Relaxed structures: P3121 BeF2(10-10) on Pnma ScAlO3(100)

3 cells of BeF2(10-10) on 2 of ScAlO3(100), with [0001] along [001]; the film is strained by +3.8% and −3.3% in the plane and +0.3% along its normal. The learned potential PET-MAD placed the film on the substrate, for up to three pairs of terminations. DFT then relaxed up to 6 Å on each side of the interface, with the rest of the substrate held and the rest of the film rigid, and the same atoms of each slab alone.

The interface (28 Al, 45 Be, 90 F, 84 O and 28 Sc atoms), relaxed in r2SCAN+rVV10:
275
Lattice="4.9255 0 0 0 14.3663 0 0 0 51.2" pbc="T T F"
O 3.264 0.16 6.605
O 3.263 3.433 6.604
O 3.264 7.343 6.605
O 3.263 10.616 6.604
O 0.538 1.796 7.136
O 0.538 8.979 7.136
Sc 2.614 5.389 7.204
Sc 2.614 12.572 7.204
O 4.576 5.387 7.528
O 4.576 12.57 7.528
Al 4.822 0.117 7.555
Sc 2.485 1.797 7.606
Al 4.822 3.475 7.555
Al 4.822 7.3 7.555
Sc 2.485 8.98 7.606
Al 4.822 10.658 7.555
O 1.48 4.022 8.441
O 1.48 6.753 8.441
O 1.48 11.205 8.441
O 1.48 13.936 8.441
O 4.004 0.423 9.124
O 4.003 3.168 9.122
O 4.004 7.606 9.124
O 4.003 10.351 9.122
Sc 0.152 5.387 9.691
Sc 0.152 12.57 9.691
O 1.853 1.795 9.789
O 1.853 8.978 9.789
Al 2.45 0.029 10.044
Al 2.449 3.563 10.044
Al 2.45 7.212 10.044
Al 2.449 10.746 10.044
O 3.044 5.386 10.218
O 3.044 12.57 10.218
Sc 4.826 1.796 10.452
Sc 4.826 8.979 10.452
O 0.958 4.037 11.087
O 0.96 6.739 11.087
O 0.958 11.22 11.087
O 0.96 13.922 11.087
O 3.404 0.435 11.652
O 3.404 3.157 11.652
O 3.404 7.618 11.652
O 3.404 10.34 11.652
Sc 2.359 5.387 12.305
Sc 2.359 12.57 12.305
O 0.585 1.796 12.445
O 0.585 8.979 12.445
Al 0 0 12.67
Al 0 3.592 12.67
Al 0 7.183 12.67
Al 0 10.775 12.67
O 4.34 5.387 12.895
O 4.34 12.57 12.895
Sc 2.567 1.796 13.035
Sc 2.567 8.979 13.035
O 1.522 4.026 13.688
O 1.522 6.749 13.688
O 1.522 11.209 13.688
O 1.522 13.932 13.688
O 3.984 0.435 14.264
O 3.984 3.157 14.264
O 3.984 7.618 14.264
O 3.984 10.34 14.264
Sc 0.104 5.387 14.917
Sc 0.104 12.57 14.917
O 1.878 1.796 15.057
O 1.878 8.979 15.057
Al 2.463 0 15.282
Al 2.463 3.592 15.282
Al 2.463 7.183 15.282
Al 2.463 10.775 15.282
O 3.048 5.387 15.507
O 3.048 12.57 15.507
Sc 4.822 1.796 15.647
Sc 4.822 8.979 15.647
O 0.941 4.026 16.3
O 0.941 6.749 16.3
O 0.941 11.209 16.3
O 0.941 13.932 16.3
O 3.404 0.435 16.876
O 3.404 3.157 16.876
O 3.404 7.618 16.876
O 3.404 10.34 16.876
Sc 2.359 5.387 17.529
Sc 2.359 12.57 17.529
O 0.585 1.796 17.669
O 0.585 8.979 17.669
Al 0 0 17.894
Al 0 3.592 17.894
Al 0 7.183 17.894
Al 0 10.775 17.894
O 4.34 5.387 18.119
O 4.34 12.57 18.119
Sc 2.567 1.796 18.259
Sc 2.567 8.979 18.259
O 1.522 4.026 18.912
O 1.522 6.749 18.912
O 1.522 11.209 18.912
O 1.522 13.932 18.912
O 3.95 10.327 19.437
O 3.983 0.444 19.504
O 3.993 3.145 19.523
O 3.993 7.607 19.507
Sc 0.115 5.374 20.11
Sc 0.093 12.604 20.139
O 1.886 1.802 20.323
O 1.882 8.957 20.286
Al 2.464 -0.001 20.529
Al 2.483 3.596 20.532
Al 2.481 7.171 20.52
Al 2.454 10.792 20.47
O 3.036 12.585 20.711
O 3.082 5.374 20.773
Sc 4.808 9.042 20.828
Sc 4.822 1.745 20.94
O 0.888 11.178 21.39
O 0.949 4.016 21.48
O 0.978 6.69 21.502
O 0.926 13.979 21.519
O 3.417 10.331 22.022
O 3.417 0.455 22.164
O 3.416 3.162 22.232
O 3.382 7.589 22.194
Sc 2.433 5.47 22.847
O 0.465 8.958 22.827
Sc 2.403 12.519 22.775
O 0.509 1.808 23.029
Al 0.081 3.727 23.018
Al 0.07 7.127 22.992
Al 0.022 10.854 23.036
Al 0.034 14.223 23.186
O 4.326 12.529 23.265
O 4.338 5.427 23.36
Sc 2.372 9.171 23.41
Sc 2.441 1.742 23.505
O 1.619 11.001 23.829
O 1.534 3.947 24.086
O 1.519 7.094 24.13
O 1.61 13.92 24.116
F 4.097 10.21 24.592
F 4.158 0.271 24.8
F 3.031 2.179 25.412
Be 1.319 4.114 25.642
Be 1.831 7.538 25.601
F 2.303 9.199 25.644
Be 1.721 13.235 25.583
F 2.771 12.041 25.8
F 0.153 5.15 25.876
Be 3.256 10.594 25.873
F 3.189 6.903 25.977
Be 3.497 0.863 26.108
F 0.745 2.875 26.409
F 2.611 4.555 26.418
F 0.494 12.627 26.376
Be 3.752 5.559 26.543
F 2.318 14.347 26.502
F 0.707 7.621 26.637
F 4.137 10.587 27.151
F 4.368 1.06 27.348
Be 0.226 11.725 27.617
Be 0.415 2.2 27.752
F 4.216 5.908 27.971
Be 0.396 6.997 28.019
F 1.473 10.954 28.179
F 1.684 1.612 28.377
F 1.696 6.3 28.401
F 4.702 3.145 28.81
F 4.686 12.641 28.793
F 4.835 8.057 29.001
F 2.557 8.991 29.398
F 2.576 13.821 29.421
F 2.55 4.186 29.487
Be 1.995 10.435 29.56
Be 2.093 0.896 29.676
Be 2.125 5.648 29.723
Be 3.642 12.821 29.938
Be 3.664 3.223 29.971
Be 3.641 8.051 29.996
F 3.06 11.401 30.136
F 3.184 1.79 30.3
F 3.163 6.613 30.328
F 0.88 0.84 30.627
F 0.88 5.629 30.627
F 0.88 10.418 30.627
F 4.163 3.823 31.306
F 4.163 8.612 31.306
F 4.163 13.401 31.306
Be 0.388 4.738 31.785
Be 0.388 9.527 31.785
Be 0.388 14.315 31.785
F 1.53 3.81 32.26
F 1.53 8.599 32.26
F 1.53 13.387 32.26
F 4.829 0.84 32.946
F 4.829 5.629 32.946
F 4.829 10.417 32.946
F 2.582 1.828 33.408
F 2.582 6.616 33.408
F 2.582 11.405 33.408
Be 2.041 3.262 33.608
Be 2.041 8.051 33.608
Be 2.041 12.84 33.608
Be 3.665 0.869 33.966
Be 3.665 5.658 33.966
Be 3.665 10.447 33.966
F 3.129 4.22 34.16
F 3.129 9.008 34.16
F 3.129 13.797 34.16
F 0.88 3.234 34.633
F 0.88 8.023 34.633
F 0.88 12.812 34.633
F 4.163 1.429 35.313
F 4.163 6.218 35.313
F 4.163 11.007 35.313
Be 0.388 2.344 35.791
Be 0.388 7.132 35.791
Be 0.388 11.921 35.791
F 1.53 1.415 36.267
F 1.53 6.204 36.267
F 1.53 10.993 36.267
F 4.829 3.234 36.952
F 4.829 8.023 36.952
F 4.829 12.812 36.952
F 2.582 4.222 37.415
F 2.582 9.011 37.415
F 2.582 13.8 37.415
Be 2.041 0.868 37.614
Be 2.041 5.656 37.614
Be 2.041 10.445 37.614
Be 3.665 3.263 37.972
Be 3.665 8.052 37.972
Be 3.665 12.841 37.972
F 3.129 1.825 38.167
F 3.129 6.614 38.167
F 3.129 11.403 38.167
F 0.88 0.84 38.64
F 0.88 5.629 38.64
F 0.88 10.418 38.64
F 4.181 3.804 39.326
F 4.181 8.593 39.326
F 4.181 13.382 39.326
Be 0.386 4.744 39.8
Be 0.386 9.533 39.8
Be 0.386 14.321 39.8
F 1.554 3.86 40.309
F 1.554 8.648 40.309
F 1.554 13.437 40.309
F 4.799 0.859 40.944
F 4.799 5.648 40.944
F 4.799 10.436 40.944
F 2.633 1.941 41.576
F 2.633 6.73 41.576
F 2.633 11.518 41.576
Be 2.046 3.366 41.682
Be 2.046 8.155 41.682
Be 2.046 12.943 41.682
Be 3.707 0.93 42.045
Be 3.707 5.719 42.045
Be 3.707 10.507 42.045
F 3.08 4.336 42.26
F 3.08 9.125 42.26
F 3.08 13.914 42.26
F 0.825 3.299 42.649
F 0.825 8.088 42.649
F 0.825 12.876 42.649
F 4.384 1.352 43.371
F 4.384 6.141 43.371
F 4.384 10.93 43.371
Be 0.673 2.181 43.678
Be 0.673 6.97 43.678
Be 0.673 11.758 43.678
F 1.692 1.882 44.593
F 1.692 6.671 44.593
F 1.692 11.46 44.593

The strained slab of P3121 BeF2(10-10) alone (45 Be and 90 F atoms), relaxed in r2SCAN+rVV10:
135
Lattice="4.9255 0 0 0 14.3663 0 0 0 33.6" pbc="T T F"
F 4.597 1.806 6.869
F 0.207 10.799 7.1
F 2.265 2.846 7.172
F 0.239 5.002 7.256
F 3.477 7.277 7.324
F 2.973 12.241 7.288
Be 3.394 1.83 7.658
F 2.618 0.38 7.768
Be 1.499 4.039 7.774
Be 3.89 11.022 7.787
Be 3.991 5.797 7.902
Be 2.567 8.308 7.922
F 2.939 9.721 7.866
Be 2.219 13.348 7.921
F 2.651 5.089 7.993
F 1.337 7.957 8.717
F 1.149 13 8.906
F 0.991 3.556 9.128
F 3.833 2.084 9.218
F 4.428 6.276 9.32
F 4.107 11.421 9.318
Be 0.238 2.472 9.906
Be 0.597 7.174 9.911
Be 0.44 12.041 9.932
F 1.192 1.292 10.332
F 1.426 10.946 10.395
F 1.684 6.3 10.493
F 4.862 8.063 11.007
F 4.875 3.208 11.24
F 4.914 12.88 11.152
F 2.63 9.049 11.542
F 2.622 13.871 11.481
Be 1.917 0.893 11.646
F 2.639 4.293 11.572
Be 2.021 10.473 11.74
Be 2.099 5.69 11.839
Be 3.648 3.276 12.132
Be 3.715 8.08 12.1
Be 3.678 12.911 12.095
F 2.992 1.887 12.164
F 3.094 11.477 12.225
F 3.186 6.657 12.376
F 0.888 0.831 12.802
F 0.888 5.62 12.802
F 0.888 10.409 12.802
F 4.171 3.815 13.481
F 4.171 8.604 13.481
F 4.171 13.392 13.481
Be 0.396 4.729 13.96
Be 0.396 9.518 13.96
Be 0.396 14.307 13.96
F 1.538 3.801 14.435
F 1.538 8.59 14.435
F 1.538 13.379 14.435
F 4.837 0.831 15.121
F 4.837 5.62 15.121
F 4.837 10.409 15.121
F 2.59 1.819 15.583
F 2.59 6.608 15.583
F 2.59 11.396 15.583
Be 2.05 3.253 15.783
Be 2.05 8.042 15.783
Be 2.05 12.831 15.783
Be 3.673 0.86 16.141
Be 3.673 5.649 16.141
Be 3.673 10.438 16.141
F 3.137 4.211 16.335
F 3.137 9 16.335
F 3.137 13.788 16.335
F 0.888 3.226 16.808
F 0.888 8.014 16.808
F 0.888 12.803 16.808
F 4.171 1.42 17.488
F 4.171 6.209 17.488
F 4.171 10.998 17.488
Be 0.396 2.335 17.966
Be 0.396 7.124 17.966
Be 0.396 11.912 17.966
F 1.538 1.407 18.442
F 1.538 6.196 18.442
F 1.538 10.984 18.442
F 4.837 3.225 19.127
F 4.837 8.014 19.127
F 4.837 12.803 19.127
F 2.59 4.213 19.59
F 2.59 9.002 19.59
F 2.59 13.791 19.59
Be 2.05 0.859 19.789
Be 2.05 5.648 19.789
Be 2.05 10.436 19.789
Be 3.673 3.255 20.148
Be 3.673 8.043 20.148
Be 3.673 12.832 20.148
F 3.137 1.817 20.342
F 3.137 6.605 20.342
F 3.137 11.394 20.342
F 0.888 0.831 20.815
F 0.888 5.62 20.815
F 0.888 10.409 20.815
F 4.189 3.796 21.501
F 4.189 8.584 21.501
F 4.189 13.373 21.501
Be 0.394 4.735 21.974
Be 0.394 9.524 21.974
Be 0.394 14.313 21.974
F 1.562 3.851 22.484
F 1.562 8.639 22.484
F 1.562 13.428 22.484
F 4.808 0.85 23.119
F 4.808 5.639 23.119
F 4.808 10.428 23.119
F 2.641 1.932 23.751
F 2.641 6.721 23.751
F 2.641 11.51 23.751
Be 2.054 3.357 23.857
Be 2.054 8.146 23.857
Be 2.054 12.935 23.857
Be 3.715 0.921 24.22
Be 3.715 5.71 24.22
Be 3.715 10.499 24.22
F 3.089 4.328 24.434
F 3.089 9.116 24.434
F 3.089 13.905 24.434
F 0.833 3.29 24.824
F 0.833 8.079 24.824
F 0.833 12.868 24.824
F 4.392 1.343 25.546
F 4.392 6.132 25.546
F 4.392 10.921 25.546
Be 0.682 2.172 25.853
Be 0.682 6.961 25.853
Be 0.682 11.75 25.853
F 1.7 1.873 26.767
F 1.7 6.662 26.767
F 1.7 11.451 26.767

The interface (28 Al, 45 Be, 90 F, 84 O and 28 Sc atoms), relaxed in r2SCAN+rVV10:
275
Lattice="4.9255 0 0 0 14.3663 0 0 0 51.2" pbc="T T F"
O 3.264 0.16 6.699
O 3.263 3.433 6.698
O 3.264 7.343 6.699
O 3.263 10.616 6.698
O 0.538 1.796 7.23
O 0.538 8.979 7.23
Sc 2.614 5.389 7.299
Sc 2.614 12.572 7.299
Al 4.822 0.117 7.65
Al 4.822 3.475 7.649
O 4.576 5.387 7.622
Al 4.822 7.3 7.65
Al 4.822 10.658 7.649
O 4.576 12.57 7.622
Sc 2.485 1.797 7.701
Sc 2.485 8.98 7.701
O 1.48 4.022 8.535
O 1.48 6.753 8.536
O 1.48 11.205 8.535
O 1.48 13.936 8.536
O 4.004 0.423 9.218
O 4.003 3.168 9.217
O 4.004 7.606 9.218
O 4.003 10.351 9.217
Sc 0.152 5.387 9.785
Sc 0.152 12.57 9.785
O 1.853 1.795 9.883
O 1.853 8.978 9.883
Al 2.45 0.029 10.138
Al 2.449 3.563 10.139
Al 2.45 7.212 10.138
Al 2.449 10.746 10.139
O 3.044 5.386 10.312
O 3.044 12.57 10.312
Sc 4.826 1.796 10.546
Sc 4.826 8.979 10.546
O 0.958 4.037 11.181
O 0.96 6.739 11.182
O 0.958 11.22 11.181
O 0.96 13.922 11.182
O 3.404 0.435 11.747
O 3.404 3.157 11.747
O 3.404 7.618 11.747
O 3.404 10.34 11.747
Sc 2.359 5.387 12.4
Sc 2.359 12.57 12.4
O 0.585 1.796 12.54
O 0.585 8.979 12.54
Al 0 0 12.765
Al 0 3.592 12.765
Al 0 7.183 12.765
Al 0 10.775 12.765
O 4.34 5.387 12.99
O 4.34 12.57 12.99
Sc 2.567 1.796 13.13
Sc 2.567 8.979 13.13
O 1.522 4.026 13.783
O 1.522 6.749 13.783
O 1.522 11.209 13.783
O 1.522 13.932 13.783
O 3.984 0.435 14.358
O 3.984 3.157 14.358
O 3.984 7.618 14.358
O 3.984 10.34 14.358
Sc 0.104 5.387 15.011
Sc 0.104 12.57 15.011
O 1.878 1.796 15.152
O 1.878 8.979 15.152
Al 2.463 0 15.376
Al 2.463 3.592 15.376
Al 2.463 7.183 15.376
Al 2.463 10.775 15.376
O 3.048 5.387 15.601
O 3.048 12.57 15.601
Sc 4.822 1.796 15.741
Sc 4.822 8.979 15.741
O 0.941 4.026 16.394
O 0.941 6.749 16.394
O 0.941 11.209 16.394
O 0.941 13.932 16.394
O 3.404 0.435 16.97
O 3.404 3.157 16.97
O 3.404 7.618 16.97
O 3.404 10.34 16.97
Sc 2.359 5.387 17.623
Sc 2.359 12.57 17.623
O 0.585 1.796 17.763
O 0.585 8.979 17.763
Al 0 0 17.988
Al 0 3.592 17.988
Al 0 7.183 17.988
Al 0 10.775 17.988
O 4.34 5.387 18.213
O 4.34 12.57 18.213
Sc 2.567 1.796 18.353
Sc 2.567 8.979 18.353
O 1.522 4.026 19.006
O 1.522 6.749 19.006
O 1.522 11.209 19.006
O 1.522 13.932 19.006
O 3.961 0.464 19.545
O 3.975 3.157 19.59
O 3.994 7.611 19.594
O 3.989 10.334 19.588
Sc 0.099 5.424 20.236
Sc 0.11 12.524 20.214
O 1.876 1.803 20.422
O 1.881 8.98 20.386
Al 2.461 3.612 20.604
Al 2.471 7.186 20.625
Al 2.475 10.776 20.622
Al 2.473 14.332 20.552
O 3.067 12.562 20.811
Sc 4.793 1.785 20.945
O 3.053 5.39 20.861
Sc 4.828 8.993 21.016
O 0.924 13.953 21.495
O 0.931 4.028 21.611
O 0.948 6.734 21.64
O 0.949 11.229 21.602
O 3.438 0.398 22.141
O 3.362 3.193 22.248
O 3.44 7.648 22.186
O 3.454 10.325 22.218
Sc 2.395 5.312 22.921
Sc 2.409 12.645 22.878
O 0.351 1.784 23.03
O 0.61 9.022 23.027
Al 0.078 14.243 23.073
Al 0.011 3.66 23.153
Al 0.015 7.131 23.247
Al 0.054 10.88 23.247
Sc 2.338 1.642 23.383
O 4.303 5.351 23.493
O 4.331 12.615 23.452
Sc 2.571 8.978 23.55
O 1.632 14.169 23.971
O 1.624 11.155 24.126
O 1.635 6.922 24.162
O 1.475 3.744 24.259
F 4.018 7.788 24.649
F 3.814 10.39 24.857
F 3.244 2.188 25.088
Be 2.426 11.188 25.436
Be 1.943 3.033 25.598
Be 1.691 6.832 25.649
F 1.023 1.863 26.224
F 2.736 12.509 26.197
F 0.745 5.901 26.3
F 1.729 10.235 26.463
F 2.466 7.641 26.661
F 2.525 3.79 26.807
F 4.74 13.96 26.855
F 4.691 8.888 27.198
Be 0.326 0.987 27.328
Be 3.75 12.856 27.33
Be 0.519 10.248 27.447
F 4.535 11.498 27.458
F 4.827 4.06 27.598
Be 0.329 5.516 27.727
Be 3.608 7.911 27.722
F 3.955 1.751 27.762
Be 3.567 3.228 27.832
F 4.161 6.519 28.13
F 1.248 0.744 28.586
F 1.496 5.549 28.706
F 3.04 13.329 28.678
F 1.154 10.277 28.841
F 3.019 8.558 28.971
F 3.037 3.535 29.228
Be 1.961 14.111 29.569
Be 1.944 4.483 29.735
Be 1.9 9.293 29.724
F 0.803 3.556 30.183
F 0.887 8.229 30.181
F 0.939 13.082 30.166
F 2.52 0.514 30.866
F 2.52 5.303 30.866
F 2.52 10.092 30.866
F 4.767 1.502 31.329
F 4.767 6.291 31.329
F 4.767 11.08 31.329
Be 0.382 2.937 31.528
Be 0.382 7.725 31.528
Be 0.382 12.514 31.528
Be 3.684 0.543 31.886
Be 3.684 5.332 31.886
Be 3.684 10.121 31.886
F 4.22 3.894 32.081
F 4.22 8.683 32.081
F 4.22 13.472 32.081
F 1.544 2.909 32.554
F 1.544 7.698 32.554
F 1.544 12.486 32.554
F 3.186 1.104 33.233
F 3.186 5.892 33.233
F 3.186 10.681 33.233
Be 2.036 2.018 33.711
Be 2.036 6.807 33.711
Be 2.036 11.595 33.711
F 0.894 1.09 34.187
F 0.894 5.879 34.187
F 0.894 10.668 34.187
F 2.52 2.909 34.872
F 2.52 7.697 34.872
F 2.52 12.486 34.872
F 4.767 3.897 35.335
F 4.767 8.685 35.335
F 4.767 13.474 35.335
Be 0.382 0.542 35.534
Be 0.382 5.331 35.534
Be 0.382 10.12 35.534
Be 3.684 2.938 35.893
Be 3.684 7.727 35.893
Be 3.684 12.515 35.893
F 4.22 1.5 36.087
F 4.22 6.289 36.087
F 4.22 11.077 36.087
F 1.544 0.515 36.56
F 1.544 5.303 36.56
F 1.544 10.092 36.56
F 3.186 3.498 37.239
F 3.186 8.287 37.239
F 3.186 13.075 37.239
Be 2.036 4.412 37.718
Be 2.036 9.201 37.718
Be 2.036 13.99 37.718
F 0.894 3.484 38.193
F 0.894 8.273 38.193
F 0.894 13.062 38.193
F 2.52 0.514 38.879
F 2.52 5.303 38.879
F 2.52 10.092 38.879
F 4.767 1.502 39.341
F 4.767 6.291 39.341
F 4.767 11.08 39.341
Be 0.407 2.933 39.541
Be 0.407 7.722 39.541
Be 0.407 12.511 39.541
Be 3.681 0.536 39.9
Be 3.681 5.325 39.9
Be 3.681 10.114 39.9
F 4.263 3.903 40.115
F 4.263 8.692 40.115
F 4.263 13.481 40.115
F 1.609 2.923 40.524
F 1.609 7.711 40.524
F 1.609 12.5 40.524
F 3.113 1.032 41.247
F 3.113 5.821 41.247
F 3.113 10.609 41.247
Be 2.076 2.064 41.723
Be 2.076 6.853 41.723
Be 2.076 11.642 41.723
F 0.823 1.444 42.337
F 0.823 6.233 42.337
F 0.823 11.022 42.337
F 2.769 2.992 42.776
F 2.769 7.781 42.776
F 2.769 12.569 42.776
Be 3.894 3.237 43.715
F 4.497 4.569 43.712
Be 3.894 8.025 43.715
F 4.497 9.357 43.712
Be 3.894 12.814 43.715
F 4.497 14.146 43.712
Be 0.603 0.968 43.846
Be 0.603 5.756 43.846
Be 0.603 10.545 43.846
F 4.614 2.161 44.431
F 4.614 6.95 44.431
F 4.614 11.739 44.431
F 1.849 0.66 44.503
F 1.849 5.449 44.503
F 1.849 10.238 44.503

The strained slab of P3121 BeF2(10-10) alone (45 Be and 90 F atoms), relaxed in r2SCAN+rVV10:
135
Lattice="4.9255 0 0 0 14.3663 0 0 0 33.6" pbc="T T F"
F 2.981 1.899 6.972
F 3.347 11.117 7.299
F 3.455 6.052 7.494
Be 2.14 2.031 8.073
Be 2.371 6.536 8.233
Be 2.309 11.457 8.17
F 1.01 1.112 8.485
F 1.085 5.814 8.505
F 1.085 10.643 8.49
F 2.445 2.98 9.235
F 2.509 7.737 9.172
F 2.472 12.572 9.204
F 4.731 3.97 9.633
F 4.756 8.78 9.617
F 4.75 13.574 9.613
Be 0.417 0.612 9.82
Be 0.41 5.371 9.815
Be 0.425 10.183 9.806
Be 3.67 3.013 10.191
Be 3.704 7.813 10.171
Be 3.693 12.614 10.173
F 4.236 1.579 10.313
F 4.273 6.381 10.32
F 4.253 11.175 10.278
F 1.527 0.539 10.905
F 1.525 5.314 10.909
F 1.519 10.129 10.912
F 3.189 8.33 11.531
F 3.201 13.111 11.548
F 3.196 3.521 11.568
Be 2.027 9.213 12.047
Be 2.033 13.998 12.049
Be 2.03 4.415 12.055
F 0.897 3.48 12.535
F 0.9 8.273 12.533
F 0.903 13.059 12.533
F 2.524 0.508 13.22
F 2.524 5.296 13.22
F 2.524 10.085 13.22
F 4.771 1.496 13.682
F 4.771 6.284 13.682
F 4.771 11.073 13.682
Be 0.386 2.93 13.882
Be 0.386 7.719 13.882
Be 0.386 12.507 13.882
Be 3.688 0.537 14.24
Be 3.688 5.326 14.24
Be 3.688 10.114 14.24
F 4.224 3.888 14.434
F 4.224 8.676 14.434
F 4.224 13.465 14.434
F 1.548 2.902 14.907
F 1.548 7.691 14.907
F 1.548 12.48 14.907
F 3.19 1.097 15.586
F 3.19 5.886 15.586
F 3.19 10.675 15.586
Be 2.04 2.011 16.065
Be 2.04 6.8 16.065
Be 2.04 11.589 16.065
F 0.898 1.083 16.541
F 0.898 5.872 16.541
F 0.898 10.661 16.541
F 2.524 2.902 17.226
F 2.524 7.691 17.226
F 2.524 12.479 17.226
F 4.771 3.89 17.689
F 4.771 8.679 17.689
F 4.771 13.467 17.689
Be 0.386 0.535 17.888
Be 0.386 5.324 17.888
Be 0.386 10.113 17.888
Be 3.688 2.931 18.246
Be 3.688 7.72 18.246
Be 3.688 12.509 18.246
F 4.224 1.493 18.441
F 4.224 6.282 18.441
F 4.224 11.071 18.441
F 1.548 0.508 18.914
F 1.548 5.297 18.914
F 1.548 10.085 18.914
F 3.19 3.491 19.593
F 3.19 8.28 19.593
F 3.19 13.069 19.593
Be 2.04 4.406 20.071
Be 2.04 9.195 20.071
Be 2.04 13.983 20.071
F 0.898 3.478 20.547
F 0.898 8.267 20.547
F 0.898 13.055 20.547
F 2.524 0.508 21.232
F 2.524 5.296 21.232
F 2.524 10.085 21.232
F 4.771 1.496 21.695
F 4.771 6.284 21.695
F 4.771 11.073 21.695
Be 0.411 2.927 21.895
Be 0.411 7.715 21.895
Be 0.411 12.504 21.895
Be 3.685 0.529 22.254
Be 3.685 5.318 22.254
Be 3.685 10.107 22.254
F 4.267 3.897 22.468
F 4.267 8.685 22.468
F 4.267 13.474 22.468
F 1.613 2.916 22.878
F 1.613 7.705 22.878
F 1.613 12.494 22.878
F 3.117 1.025 23.6
F 3.117 5.814 23.6
F 3.117 10.603 23.6
Be 2.08 2.057 24.077
Be 2.08 6.846 24.077
Be 2.08 11.635 24.077
F 0.827 1.438 24.691
F 0.827 6.226 24.691
F 0.827 11.015 24.691
F 2.774 2.985 25.13
F 2.774 7.774 25.13
F 2.774 12.563 25.13
Be 3.898 3.23 26.068
F 4.502 4.562 26.066
Be 3.898 8.019 26.068
F 4.502 9.351 26.066
Be 3.898 12.807 26.068
F 4.502 14.14 26.066
Be 0.607 0.961 26.2
Be 0.607 5.75 26.2
Be 0.607 10.539 26.2
F 4.618 2.155 26.784
F 4.618 6.944 26.784
F 4.618 11.732 26.784
F 1.854 0.653 26.856
F 1.854 5.442 26.856
F 1.854 10.231 26.856
